Relaxed structures from a DFT study of these cases:
- bis(ethylcyclopentadienyl)ruthenium adsorbed on a full inhibitor layer of HCOOH (bound by HCOOH + OH* → CHO2* + H2O; 1.4 per nm²) on methylated amorphous SiO2 (a model of SiOCH), with 2.8 Si-CH3 and 1.4 OH per nm²
- the reaction [CHO2]* + Ru(EtCp)2 → EtCp* + [CHO2]Ru(EtCp) (Ru(EtCp)2 = bis(ethylcyclopentadienyl)ruthenium) at a full inhibitor layer of HCOOH (bound by HCOOH + OH* → CHO2* + H2O; 1.4 per nm²) on methylated amorphous SiO2 (a model of SiOCH), with 2.8 Si-CH3 and 1.4 OH per nm²
- bis(ethylcyclopentadienyl)ruthenium adsorbed on a full inhibitor layer of HCOOH (bound by HCOOH + OH* → CHO2* + H2O; 1.4 per nm²), less one molecule per cell, on methylated amorphous SiO2 (a model of SiOCH), with 2.8 Si-CH3 and 1.4 OH per nm²
- the reaction O-H* + Ru(EtCp)2 → O-Ru(EtCp)* + EtCpH (Ru(EtCp)2 = bis(ethylcyclopentadienyl)ruthenium) at a full inhibitor layer of HCOOH (bound by HCOOH + OH* → CHO2* + H2O; 1.4 per nm²), less one molecule per cell, on methylated amorphous SiO2 (a model of SiOCH), with 2.8 Si-CH3 and 1.4 OH per nm²
- the reaction [CHO2]* + Ru(EtCp)2 → EtCp* + [CHO2]Ru(EtCp) (Ru(EtCp)2 = bis(ethylcyclopentadienyl)ruthenium) at a full inhibitor layer of HCOOH (bound by HCOOH + OH* → CHO2* + H2O; 1.4 per nm²), less one molecule per cell, on methylated amorphous SiO2 (a model of SiOCH), with 2.8 Si-CH3 and 1.4 OH per nm²

They can include metastable forms and reference structures, such as a clean host or a free molecule. Learned potentials proposed many of the starting structures, and made any amorphous part.

A slab (C20H38O58RuSi29), relaxed in r2SCAN+rVV10 with the first 34 atoms held:
146
Lattice="12.0481 0 0 -0.1842 12.0409 0 0 0 30" pbc="T T F"
H 6.495 8.504 6
H 1.397 2.37 6.221
H 5.891 4.253 6.189
H 11.44 11.547 6.235
O 0.269 11.591 6.618
O 0.771 2.226 6.933
O 8.161 3.645 7.092
H 10.633 4.226 7.212
Si 6.606 3.958 7.436
Si 6.571 8.685 7.449
Si 0.771 0.764 7.654
O 7.192 10.182 7.744
H 2.94 4.14 7.884
Si 9.444 3.98 8.027
O 5.941 2.668 8.148
O 7.549 7.546 8.092
O 5.076 8.57 8.086
O 2.237 0.405 8.21
O 6.488 5.182 8.481
O 9.145 0.083 8.704
O 11.695 0.874 8.784
O 9.067 5.368 8.81
O 3.884 10.753 8.875
O 9.703 2.679 8.951
Si 7.654 6.183 8.968
Si 7.948 10.878 9.001
Si 3.326 0.06 9.346
Si 10.2 1.178 9.301
Si 4.285 9.267 9.312
O 8.806 9.659 9.647
O 2.968 8.441 9.835
O 6.863 11.426 10.101
O 5.329 9.28 10.562
O 2.308 11.819 10.685
Si 3.01 4.301 9.326
O 3.033 5.897 9.438
O 4.471 1.161 9.654
Si 5.355 2.514 9.66
O 4.371 3.74 9.99
O 1.788 3.627 10.154
O 7.332 6.436 10.53
Si 2.861 7.016 10.558
O 6.524 2.618 10.786
O 10.31 1.104 10.911
O 1.404 6.789 11.234
Si 9.191 9.485 11.219
O 11.713 3.272 11.539
O 10.655 10.061 11.502
O 4.143 7.015 11.565
Si 1.284 3.328 11.667
O 9.015 7.972 11.739
Si 7.079 11.475 11.71
O 9.002 3.176 11.788
Si 10.424 2.383 11.911
Si 4.976 8.384 11.912
Si 7.561 2.444 12.015
Si 7.693 7.058 11.97
Si 1.999 0.304 12.132
O 7.886 0.862 12.112
O 8.164 10.361 12.095
O 1.966 1.945 12.207
O 0.293 11.875 12.309
O 6.413 7.924 12.52
O 1.64 4.599 12.646
Si 1.119 6.152 12.698
O 5.83 11.216 12.698
Si 11.398 10.679 12.797
O 3.976 9.215 12.867
O 8.049 5.931 13.071
O 2.753 11.597 13.221
O 11.639 6.209 13.252
O 0.215 9.432 13.338
O 10.69 1.895 13.429
O 7.015 2.844 13.49
O 1.88 7.206 13.691
Si 3.347 10.266 13.938
O 10.325 11.331 13.871
Si 1.104 8.512 14.331
Si 5.939 11.237 14.357
Si 10.183 0.775 14.461
H 8.291 10.496 14.645
Si 8.399 5.901 14.661
O 6.139 0.739 14.795
H 7.143 9.182 14.755
O 8.676 1.158 14.887
Si 7.215 1.936 14.853
Si 11.305 6.497 14.856
O 2.261 9.492 14.863
O 4.536 10.671 14.935
O 8.938 4.333 15.015
O 9.715 6.806 14.959
C 7.312 10.224 15.026
O 0.976 0.25 15.28
H 11.697 4.113 15.387
H 6.08 5.716 15.383
H 6.605 7.384 15.367
O 0.035 7.858 15.356
C 6.918 6.373 15.629
H 1.048 5.127 15.697
C -0.04 5.075 15.801
O 10.979 0.949 15.919
C 0.22 0.632 16.129
H 7.317 10.302 16.115
C 9.314 4.06 16.28
H 2.457 6.856 16.275
C 6.735 2.798 16.411
H 9.717 3.043 16.358
H 5.662 2.617 16.513
H 6.895 3.867 16.48
H 7.097 6.335 16.703
H 4.688 8.288 16.689
H 11.774 5.105 16.864
H 0.368 9.734 17.049
H 0.488 0.766 17.185
O 9.22 4.821 17.204
C 2.954 6.983 17.224
H 2.665 11.135 17.197
H 7.217 2.325 17.269
C 4.154 7.726 17.441
H 10.461 8.473 17.71
H 6.798 8.901 17.765
C 0.939 9.919 17.946
C 2.16 10.661 18.026
H 11.564 7.161 18.108
C 2.542 6.431 18.476
C 10.818 7.84 18.525
H 5.695 10.096 18.455
H 1.673 5.813 18.647
Ru 2.546 8.605 18.616
C 6.4 9.298 18.701
C 4.497 7.638 18.83
H 9.974 7.249 18.883
C 0.613 9.426 19.251
H 7.234 9.727 19.258
C 2.594 10.636 19.388
C 3.491 6.838 19.463
C 5.715 8.197 19.499
C 11.434 8.665 19.649
H 6.428 7.38 19.666
H 3.485 11.104 19.78
H 10.689 9.377 20.026
C 1.645 9.874 20.138
H 3.464 6.586 20.513
H 11.686 8.016 20.493
H 5.437 8.564 20.491
H 1.691 9.666 21.197

A slab (C20H38O58RuSi29), relaxed in r2SCAN+rVV10 with the first 34 atoms held:
146
Lattice="12.0481 0 0 -0.1842 12.0409 0 0 0 30" pbc="T T F"
H 6.495 8.504 6
H 1.397 2.37 6.221
H 5.891 4.253 6.189
H 11.44 11.547 6.235
O 0.269 11.591 6.618
O 0.771 2.226 6.933
O 8.161 3.645 7.092
H 10.633 4.226 7.212
Si 6.606 3.958 7.436
Si 6.571 8.685 7.449
Si 0.771 0.764 7.654
O 7.192 10.182 7.744
H 2.94 4.14 7.884
Si 9.444 3.98 8.027
O 5.941 2.668 8.148
O 7.549 7.546 8.092
O 5.076 8.57 8.086
O 2.237 0.405 8.21
O 6.488 5.182 8.481
O 9.145 0.083 8.704
O 11.695 0.874 8.784
O 9.067 5.368 8.81
O 3.884 10.753 8.875
O 9.703 2.679 8.951
Si 7.654 6.183 8.968
Si 7.948 10.878 9.001
Si 3.326 0.06 9.346
Si 10.2 1.178 9.301
Si 4.285 9.267 9.312
O 8.806 9.659 9.647
O 2.968 8.441 9.835
O 6.863 11.426 10.101
O 5.329 9.28 10.562
O 2.308 11.819 10.685
Si 3.01 4.3 9.326
O 3.033 5.897 9.439
O 4.471 1.161 9.654
Si 5.355 2.513 9.66
O 4.371 3.739 9.99
O 1.788 3.626 10.152
O 7.332 6.432 10.532
Si 2.86 7.017 10.558
O 6.524 2.616 10.788
O 10.313 1.106 10.91
O 1.404 6.79 11.235
Si 9.19 9.483 11.22
O 11.709 3.28 11.537
O 10.655 10.055 11.503
O 4.141 7.016 11.566
Si 1.28 3.33 11.664
O 9.014 7.969 11.737
Si 7.081 11.475 11.711
O 9.002 3.176 11.794
Si 10.425 2.384 11.911
Si 4.976 8.384 11.912
Si 7.562 2.44 12.017
Si 7.695 7.053 11.971
Si 1.993 0.304 12.128
O 7.894 0.86 12.108
O 8.161 10.357 12.098
O 1.956 1.944 12.205
O 0.29 11.865 12.312
O 6.412 7.919 12.518
O 1.644 4.598 12.644
Si 1.124 6.152 12.7
O 5.834 11.226 12.702
Si 11.397 10.668 12.801
O 3.98 9.22 12.866
O 8.057 5.932 13.076
O 2.749 11.605 13.218
O 11.646 6.212 13.258
O 0.209 9.418 13.343
O 10.702 1.889 13.425
O 7.012 2.832 13.493
O 1.888 7.204 13.692
Si 3.342 10.274 13.931
O 10.32 11.322 13.868
Si 1.11 8.507 14.335
Si 5.939 11.23 14.362
Si 10.19 0.769 14.456
H 7.17 9.171 14.587
Si 8.412 5.896 14.666
O 6.159 0.725 14.818
H 8.283 10.504 14.79
O 8.688 1.158 14.885
Si 7.225 1.932 14.858
Si 11.318 6.492 14.865
O 2.262 9.494 14.858
O 4.525 10.685 14.93
O 8.954 4.325 15.006
O 9.73 6.799 14.968
C 7.278 10.165 15.023
O 0.957 0.132 15.305
H 11.715 4.105 15.383
H 6.083 5.749 15.361
H 6.663 7.399 15.434
O 0.053 7.851 15.372
C 6.94 6.365 15.643
H 1.069 5.119 15.671
C -0.017 5.065 15.797
O 10.991 0.94 15.912
C 0.213 0.569 16.139
H 4.44 8.457 16.146
H 7.169 10.081 16.107
H 9.739 3.026 16.339
C 9.34 4.045 16.268
C 6.755 2.804 16.413
H 5.689 2.601 16.539
H 6.894 3.877 16.459
H 2.479 6.671 16.624
H 7.108 6.274 16.716
H 11.815 5.09 16.864
C 4.25 7.959 17.083
H 0.48 0.713 17.193
O 9.257 4.803 17.195
H 0.523 9.662 17.196
H 2.641 11.321 17.233
H 7.265 2.358 17.27
C 3.206 7.021 17.342
H -0.06 7.186 18.048
H 10.679 8.355 18.009
C 1.128 9.894 18.058
C 2.25 10.779 18.081
C 4.98 8.144 18.294
H 5.833 8.791 18.431
Ru 2.916 8.773 18.596
C 3.281 6.616 18.715
C 11.233 7.678 18.663
H 2.739 4.59 19.042
H 1.391 5.706 19.036
H 10.534 6.925 19.028
C 4.385 7.319 19.298
C 2.422 5.585 19.38
C 0.946 9.347 19.371
C 2.77 10.788 19.412
C 11.898 8.427 19.811
H 3.616 11.36 19.758
C 1.972 9.904 20.202
H 4.716 7.238 20.321
H 11.141 9.008 20.353
H 0.256 7.716 20.535
C 2.471 5.637 20.901
H 1.766 4.93 21.34
H 3.466 5.385 21.272
H 2.226 6.638 21.261
H 2.106 9.698 21.253

A slab (C20H38O58RuSi29), relaxed in r2SCAN+rVV10 with the first 34 atoms held:
146
Lattice="12.0481 0 0 -0.1842 12.0409 0 0 0 30" pbc="T T F"
H 6.495 8.504 6
H 1.397 2.37 6.221
H 5.891 4.253 6.189
H 11.44 11.547 6.236
O 0.269 11.591 6.618
O 0.771 2.226 6.933
O 8.161 3.645 7.092
H 10.633 4.226 7.212
Si 6.606 3.958 7.436
Si 6.571 8.685 7.449
Si 0.771 0.764 7.654
O 7.192 10.182 7.744
H 2.94 4.14 7.884
Si 9.444 3.98 8.027
O 5.941 2.668 8.148
O 7.549 7.546 8.092
O 5.076 8.57 8.086
O 2.237 0.405 8.21
O 6.488 5.182 8.481
O 9.145 0.083 8.704
O 11.695 0.874 8.784
O 9.067 5.368 8.81
O 3.884 10.753 8.875
O 9.703 2.679 8.951
Si 7.654 6.183 8.968
Si 7.948 10.878 9.001
Si 3.326 0.06 9.346
Si 10.2 1.178 9.301
Si 4.285 9.267 9.312
O 8.806 9.659 9.647
O 2.968 8.441 9.835
O 6.863 11.426 10.101
O 5.329 9.28 10.562
O 2.308 11.819 10.685
Si 3.009 4.302 9.323
O 3.04 5.899 9.428
O 4.471 1.16 9.652
Si 5.352 2.514 9.659
O 4.367 3.739 9.989
O 1.782 3.636 10.147
O 7.329 6.435 10.53
Si 2.863 7.014 10.551
O 6.515 2.618 10.791
O 10.306 1.105 10.91
O 1.404 6.783 11.22
Si 9.186 9.486 11.222
O 11.707 3.276 11.527
O 10.647 10.058 11.524
O 4.143 7.012 11.561
Si 1.278 3.326 11.658
O 9.009 7.971 11.739
Si 7.076 11.478 11.71
O 8.991 3.185 11.769
Si 10.414 2.392 11.899
Si 4.974 8.381 11.909
Si 7.558 2.446 12.015
Si 7.689 7.056 11.969
Si 1.994 0.305 12.132
O 7.884 0.864 12.112
O 8.16 10.363 12.099
O 1.965 1.944 12.188
O 0.289 11.868 12.305
O 6.409 7.924 12.52
O 1.639 4.596 12.639
Si 1.12 6.149 12.684
O 5.827 11.217 12.698
Si 11.395 10.682 12.813
O 3.973 9.21 12.864
O 8.04 5.931 13.073
O 11.639 6.213 13.235
O 2.734 11.586 13.226
O 10.663 1.916 13.418
O 0.209 9.437 13.368
O 7.025 2.842 13.497
O 1.886 7.204 13.673
Si 3.346 10.26 13.934
O 10.357 11.351 13.909
Si 1.11 8.497 14.332
Si 5.937 11.237 14.357
Si 10.196 0.805 14.475
Si 8.392 5.916 14.663
H 7.17 9.187 14.724
H 8.293 10.526 14.674
O 6.14 0.738 14.795
Si 11.303 6.482 14.84
O 8.679 1.149 14.901
Si 7.22 1.931 14.858
O 9.718 6.811 14.944
O 2.267 9.479 14.87
O 4.532 10.67 14.932
O 8.915 4.348 15.034
C 7.312 10.225 15.027
O 1.049 0.925 15.095
H 11.667 4.09 15.334
H 6.085 5.728 15.393
H 6.585 7.405 15.364
O 0.054 7.825 15.359
C 6.912 6.4 15.631
H 1.03 5.083 15.656
C -0.058 5.04 15.766
O 11.002 1.047 15.914
C 0.296 1.102 16.012
H 7.298 10.273 16.118
C 9.291 4.088 16.303
C 6.74 2.795 16.418
H 9.685 3.068 16.393
H 6.848 3.872 16.453
H 0.138 10.123 16.464
H 5.683 2.56 16.558
H 9.947 9.363 16.636
H 7.105 6.37 16.703
H 3.592 7.936 16.731
H 11.763 5.052 16.832
H 0.6 1.343 17.037
H 2.551 11.153 17.096
O 9.206 4.864 17.215
H 7.274 2.373 17.272
H 5.799 8.89 17.285
C 0.428 10.519 17.425
H 1.213 6.88 17.454
C 3.984 7.81 17.745
C 9.8 9.071 17.678
H 4.481 6.831 17.763
H 8.75 8.794 17.799
C 1.708 11.061 17.764
H 10.413 8.186 17.858
C 5.009 8.897 18.037
H 4.537 9.881 18.027
C 1.534 7.244 18.417
H 9.571 11.081 18.416
C 10.181 10.194 18.637
C 11.625 10.584 18.575
C 2.833 7.775 18.702
H 5.478 8.753 19.012
Ru 1.316 9.323 19.003
C 1.654 11.471 19.133
C 0.739 7.31 19.602
C 0.346 11.174 19.63
H 11.763 6.982 19.703
H 9.939 9.908 19.665
H 2.461 11.916 19.695
C 2.828 8.177 20.077
C 1.541 7.893 20.63
H 3.654 8.626 20.608
H -0.008 11.358 20.634
H 1.232 8.083 21.646

A slab (C6H20O58Si29), relaxed in r2SCAN+rVV10 with the first 34 atoms held:
113
Lattice="12.0481 0 0 -0.1842 12.0409 0 0 0 25" pbc="T T F"
H 6.495 8.504 6
H 1.397 2.37 6.221
H 5.891 4.253 6.189
H 11.44 11.547 6.235
O 0.269 11.591 6.618
O 0.771 2.226 6.933
O 8.161 3.645 7.092
H 10.633 4.226 7.212
Si 6.606 3.958 7.436
Si 6.571 8.685 7.449
Si 0.771 0.764 7.654
O 7.192 10.182 7.744
H 2.94 4.14 7.884
Si 9.444 3.98 8.027
O 5.941 2.668 8.148
O 7.549 7.546 8.092
O 5.076 8.57 8.086
O 2.237 0.405 8.21
O 6.488 5.182 8.481
O 9.145 0.083 8.704
O 11.695 0.874 8.784
O 9.067 5.368 8.81
O 3.884 10.753 8.875
O 9.703 2.679 8.951
Si 7.654 6.183 8.968
Si 7.948 10.878 9.001
Si 3.326 0.06 9.347
Si 10.2 1.178 9.301
Si 4.285 9.267 9.312
O 8.806 9.659 9.647
O 2.968 8.441 9.835
O 6.863 11.426 10.101
O 5.329 9.28 10.562
O 2.308 11.819 10.685
Si 3.009 4.304 9.326
O 3.023 5.899 9.447
O 4.468 1.163 9.656
Si 5.355 2.515 9.663
O 4.372 3.744 9.987
O 1.789 3.625 10.152
O 7.335 6.439 10.531
Si 2.856 7.02 10.566
O 6.515 2.617 10.8
O 10.316 1.104 10.908
Si 9.196 9.486 11.215
O 1.403 6.798 11.252
O 11.708 3.283 11.529
O 10.666 10.062 11.48
O 4.14 7.02 11.571
Si 1.278 3.338 11.664
O 9.018 7.976 11.739
Si 7.088 11.476 11.711
O 8.997 3.18 11.775
Si 10.42 2.39 11.9
Si 4.974 8.389 11.914
Si 7.563 2.442 12.023
Si 7.695 7.06 11.972
Si 2.007 0.314 12.128
O 7.895 0.862 12.106
O 8.182 10.37 12.097
O 1.959 1.951 12.207
O 0.306 11.88 12.35
O 6.411 7.928 12.517
O 1.642 4.603 12.646
Si 1.125 6.158 12.719
O 5.845 11.207 12.702
Si 11.404 10.663 12.781
O 3.961 9.231 12.852
O 8.056 5.94 13.075
O 11.653 6.215 13.288
O 0.233 9.422 13.313
O 2.741 11.625 13.25
O 10.691 1.886 13.404
O 7.04 2.825 13.51
O 1.895 7.213 13.706
Si 3.355 10.278 13.939
O 10.358 11.317 13.876
Si 1.113 8.517 14.334
Si 5.964 11.212 14.364
Si 10.224 0.774 14.462
H 7.202 9.154 14.602
Si 8.415 5.902 14.666
O 6.193 0.709 14.809
H 8.31 10.497 14.76
O 8.724 1.145 14.91
Si 7.257 1.916 14.874
Si 11.314 6.521 14.892
O 2.251 9.524 14.866
O 4.548 10.669 14.928
O 8.972 4.337 14.997
O 9.721 6.821 14.967
C 7.312 10.155 15.017
H 6.095 5.705 15.359
H 6.62 7.377 15.409
O 0.039 7.899 15.37
H 11.782 4.159 15.518
C 6.927 6.356 15.635
H 0.233 11.468 15.635
O 11.136 0.99 15.819
H 1.081 5.254 15.787
C -0.005 5.152 15.884
H 7.225 10.091 16.104
C 0.232 0.364 16.189
H 9.801 3.064 16.336
C 9.36 4.065 16.264
C 6.786 2.779 16.432
H 6.888 3.856 16.458
H 5.731 2.537 16.586
H 7.107 6.279 16.706
H 11.801 5.219 16.943
O 0.943 0.785 17.044
O 9.234 4.819 17.188
H 7.332 2.367 17.283

A slab (C20H38O58RuSi29), relaxed in r2SCAN+rVV10 with the first 34 atoms held:
146
Lattice="12.0481 0 0 -0.1842 12.0409 0 0 0 30" pbc="T T F"
H 6.495 8.504 6
H 1.397 2.37 6.221
H 5.891 4.253 6.189
H 11.44 11.547 6.235
O 0.269 11.591 6.618
O 0.771 2.226 6.933
O 8.161 3.645 7.092
H 10.633 4.226 7.212
Si 6.606 3.958 7.436
Si 6.571 8.685 7.449
Si 0.771 0.764 7.654
O 7.192 10.182 7.744
H 2.94 4.14 7.884
Si 9.444 3.98 8.027
O 5.941 2.668 8.148
O 7.549 7.546 8.092
O 5.076 8.57 8.086
O 2.237 0.405 8.21
O 6.488 5.182 8.481
O 9.145 0.083 8.704
O 11.695 0.874 8.784
O 9.067 5.368 8.81
O 3.884 10.753 8.875
O 9.703 2.679 8.951
Si 7.654 6.183 8.968
Si 7.948 10.878 9.001
Si 3.326 0.06 9.346
Si 10.2 1.178 9.301
Si 4.285 9.267 9.312
O 8.806 9.659 9.647
O 2.968 8.441 9.835
O 6.863 11.426 10.101
O 5.329 9.28 10.562
O 2.308 11.819 10.685
Si 2.996 4.297 9.331
O 3.027 5.894 9.446
O 4.478 1.156 9.661
Si 5.36 2.516 9.662
O 4.353 3.725 9.994
O 1.76 3.644 10.162
O 7.324 6.463 10.52
Si 2.857 7.017 10.562
O 6.554 2.652 10.761
O 10.301 1.076 10.919
O 1.402 6.791 11.245
Si 9.207 9.502 11.212
O 10.679 10.08 11.45
O 11.727 3.179 11.628
O 4.144 7.015 11.566
Si 1.288 3.319 11.682
O 9.023 7.991 11.74
Si 7.08 11.471 11.709
O 9.043 3.125 11.874
Si 4.976 8.386 11.904
Si 10.441 2.28 12.016
Si 7.564 2.453 12.015
Si 7.692 7.085 11.954
Si 2.022 0.327 12.126
O 7.842 0.867 12.106
O 8.193 10.384 12.096
O 2.045 1.963 12.201
O 0.299 11.953 12.322
O 6.414 7.946 12.519
O 1.619 4.599 12.659
Si 1.095 6.147 12.703
Si 11.429 10.702 12.738
O 5.839 11.177 12.7
O 3.957 9.226 12.829
O 8.032 5.938 13.033
O 11.608 6.232 13.248
O 0.367 9.486 13.157
O 2.733 11.615 13.253
O 10.719 1.768 13.532
O 6.961 2.87 13.463
O 1.858 7.187 13.708
Si 3.362 10.268 13.918
O 10.384 11.262 13.864
Si 1.117 8.553 14.24
Si 5.94 11.24 14.356
Si 10.172 0.664 14.613
H 1.139 2.528 14.564
Si 8.375 5.921 14.618
H 8.284 10.447 14.645
O 6.091 0.747 14.764
O 8.62 1.17 14.805
Si 7.175 1.944 14.809
Si 11.248 6.639 14.82
H 7.096 9.179 14.826
O 2.291 9.47 14.838
O 8.991 4.378 14.925
O 9.649 6.89 14.919
O 4.544 10.648 14.927
C 7.303 10.225 15.053
O -0.063 8.054 15.228
H 6.446 7.267 15.264
H 6.116 5.551 15.405
C 6.873 6.317 15.589
H 0.905 11.672 15.625
C 1.205 2.328 15.65
H 11.757 4.386 15.814
H 1.054 5.515 15.801
C -0.027 5.429 15.957
H 7.324 10.337 16.14
O 0.021 2.248 16.18
O 2.287 2.229 16.203
H 5.581 3.009 16.186
H 9.983 3.158 16.19
C 9.423 4.098 16.162
C 6.648 2.818 16.347
H 0.321 10.154 16.277
H 9.654 11.307 16.334
C 10.452 0.189 16.422
C 0.651 11.159 16.559
H 7.118 3.744 16.65
H 7.08 6.364 16.657
H 11.813 5.711 16.988
H 2.68 10.535 16.967
O 9.225 4.796 17.126
H 6.703 2.111 17.178
C 11.528 11.823 17.18
H 8.942 1.633 17.388
C 9.839 1.045 17.513
C 1.878 11.084 17.455
H 2.413 0.051 17.668
H 1.551 4.089 17.812
Ru 11.788 1.827 18.238
H 3.365 2.04 18.272
H 1.656 10.579 18.398
C 1.046 3.585 18.622
C 11.209 11.759 18.552
H 11.09 4.62 18.723
C 10.213 0.499 18.767
C 11.767 3.86 19.078
C 3.023 2.034 19.308
C 1.604 2.494 19.345
H 11.777 11.248 19.316
H 9.708 0.64 19.711
H 3.081 1.004 19.668
H 3.9 3.961 19.801
H 4.955 2.584 20.133
C 11.478 2.9 20.09
C 0.575 2.052 20.238
C 3.921 2.932 20.165
H 10.555 2.833 20.646
H 0.668 1.23 20.934
H 3.596 2.94 21.208

A slab (C12H28O56Si29), relaxed in r2SCAN+rVV10 with the first 34 atoms held:
125
Lattice="12.0481 0 0 -0.1842 12.0409 0 0 0 30" pbc="T T F"
H 6.495 8.504 6
H 1.397 2.37 6.221
H 5.891 4.253 6.189
H 11.44 11.547 6.235
O 0.269 11.591 6.618
O 0.771 2.226 6.933
O 8.161 3.645 7.092
H 10.633 4.226 7.212
Si 6.606 3.958 7.436
Si 6.571 8.685 7.449
Si 0.771 0.764 7.654
O 7.192 10.182 7.744
H 2.94 4.14 7.884
Si 9.444 3.98 8.027
O 5.941 2.668 8.148
O 7.549 7.546 8.092
O 5.076 8.57 8.086
O 2.237 0.405 8.21
O 6.488 5.182 8.481
O 9.145 0.083 8.704
O 11.695 0.874 8.784
O 9.067 5.368 8.81
O 3.884 10.753 8.875
O 9.703 2.679 8.951
Si 7.654 6.183 8.968
Si 7.948 10.878 9.001
Si 3.326 0.06 9.346
Si 10.2 1.178 9.301
Si 4.285 9.267 9.312
O 8.806 9.659 9.647
O 2.968 8.441 9.835
O 6.863 11.426 10.101
O 5.329 9.28 10.562
O 2.308 11.819 10.685
Si 3.008 4.306 9.328
O 3.036 5.902 9.445
O 4.472 1.16 9.659
Si 5.36 2.515 9.664
O 4.365 3.735 9.991
O 1.778 3.652 10.16
O 7.332 6.448 10.528
Si 2.862 7.02 10.567
O 6.531 2.632 10.79
O 10.318 1.097 10.913
Si 9.207 9.486 11.209
O 1.413 6.793 11.258
O 10.686 10.056 11.433
O 11.719 3.251 11.572
O 4.145 7.021 11.573
Si 1.285 3.341 11.674
O 9.026 7.977 11.738
Si 7.091 11.469 11.71
O 9.02 3.156 11.824
Si 4.978 8.391 11.914
Si 10.436 2.347 11.953
Si 7.567 2.44 12.025
Si 7.698 7.07 11.967
Si 2.014 0.323 12.124
O 7.883 0.859 12.099
O 8.189 10.366 12.091
O 2.001 1.961 12.191
O 0.308 11.903 12.339
O 6.416 7.938 12.519
O 1.639 4.605 12.666
Si 1.124 6.163 12.726
Si 11.408 10.67 12.739
O 5.851 11.197 12.708
O 3.962 9.228 12.854
O 8.05 5.942 13.064
O 0.274 9.44 13.246
O 2.755 11.63 13.24
O 11.645 6.231 13.282
O 10.726 1.844 13.462
O 7.013 2.824 13.502
O 1.885 7.219 13.72
O 10.321 11.282 13.797
Si 3.357 10.281 13.932
Si 1.107 8.547 14.308
Si 5.958 11.222 14.368
Si 10.234 0.708 14.514
H 1.034 2.425 14.633
Si 8.417 5.894 14.649
H 7.147 9.152 14.677
H 8.3 10.464 14.719
O 6.155 0.721 14.813
O 8.694 1.11 14.845
Si 7.252 1.906 14.855
O 9.002 4.334 14.94
Si 11.3 6.571 14.877
O 2.246 9.541 14.863
O 4.543 10.669 14.932
H 1.634 0.843 15.035
O 9.702 6.839 14.959
C 7.304 10.169 15.034
H 3.396 2.529 15.35
H 6.096 5.678 15.346
O -0.001 7.968 15.332
C 1.366 1.808 15.478
H 6.635 7.344 15.462
H 11.827 4.239 15.569
C 6.934 6.312 15.642
H 1.094 5.38 15.807
C 0.011 5.249 15.904
C 11.179 0.604 16.143
C 2.608 2.432 16.099
H 7.256 10.162 16.126
H 11.445 11.641 16.084
H 9.855 3.02 16.222
C 9.415 4.023 16.186
C 0.226 1.598 16.414
C 6.842 2.772 16.431
H 6.937 3.85 16.446
H 2.398 3.426 16.499
H 5.798 2.524 16.636
H 7.122 6.19 16.708
H 2.985 1.813 16.915
H 11.803 5.334 16.959
O 9.306 4.742 17.141
H 7.438 2.37 17.254
C 10.309 0.691 17.358
H 9.421 0.095 17.511
C -0.01 2.165 17.622
H 0.616 2.903 18.104
C 10.826 1.613 18.198
H 10.414 1.9 19.156
